BeCd3HgTe5 (P1)

BeCd3HgTe5 was built from BeCd4Te5 (I-4; itself a constructed crystal) by replacing 25% of the Cd by Hg in an ordered pattern.

The DFT code relaxed the cell in r2SCAN, with the DFT code's soft PAW datasets, plane waves to 500 eV, Gaussian smearing of 0.02 eV. A copy was also relaxed with the hybrid HSE06 and PBEsol.

Computing times, on virtual CPUs of a shared AMD EPYC server
Method | k-points | One run
r2SCAN | 5×5×5 | 3 min on 2 CPUs
PBEsol | 5×5×5 | 3.6 min on 1 CPU
HSE06 | 3×3×3 | 1.7 min on 2 CPUs
One run is the wall time to compute the 10-atom cell from scratch, at fixed geometry with those k-points, plus any analysis of its bands, orbitals and charges, which differs between methods. Semilocal runs correct the energies, forces and stresses of HSE06 for a coarse k-mesh, and a single run's time leaves them out.

Spin-orbit coupling is left out of the properties listed below, though the crystal holds Hg and Te. The HSE06 k-mesh is coarse, which can put its gap about 0.05 eV off.

The crystal is triclinic (P1). Its primitive cell in fractional coordinates:
a, b, c = 7.796, 7.795, 7.784 Å; α, β, γ = 99.7°, 99.67°, 131.61°
Be 0.0004 0.0004 0.9999
Hg 0.6022 0.79 0.3922
Cd 0.7907 0.3966 0.1901
Cd 0.3986 0.2097 0.6063
Cd 0.2084 0.6031 0.8109
Te 0.7503 0.2507 0.5009
Te 0.3076 0.0377 0.9051
Te 0.5969 0.6925 0.7306
Te 0.1304 0.4014 0.094
Te 0.9645 0.8678 0.2701

Be has 4 Te at 2.47 Å; Cd has 4 Te at 2.82 to 2.85 Å; Hg has 4 Te at 2.84 to 2.86 Å.

Band gap (eV): r2SCAN gives 1.20, HSE06 gives 1.57, PBEsol gives 0.77
Formation energy (eV/atom): r2SCAN gives −0.459, HSE06 gives −0.499, PBEsol gives −0.317
Volume per atom (Å³): r2SCAN gives 32.25, HSE06 gives 32.19, PBEsol gives 31.27
Harmonic-mean electron mass (m_e): r2SCAN gives 0.099, HSE06 gives 0.107, PBEsol gives 0.069
Harmonic-mean hole mass (m_e): r2SCAN gives 0.21, HSE06 gives 0.22, PBEsol gives 0.19

In r2SCAN the gap is direct; the valence edge is mainly Te p; the conduction edge is mainly Cd s and Te s.

At 0 K, r2SCAN finds no imaginary vibration at the zone centre.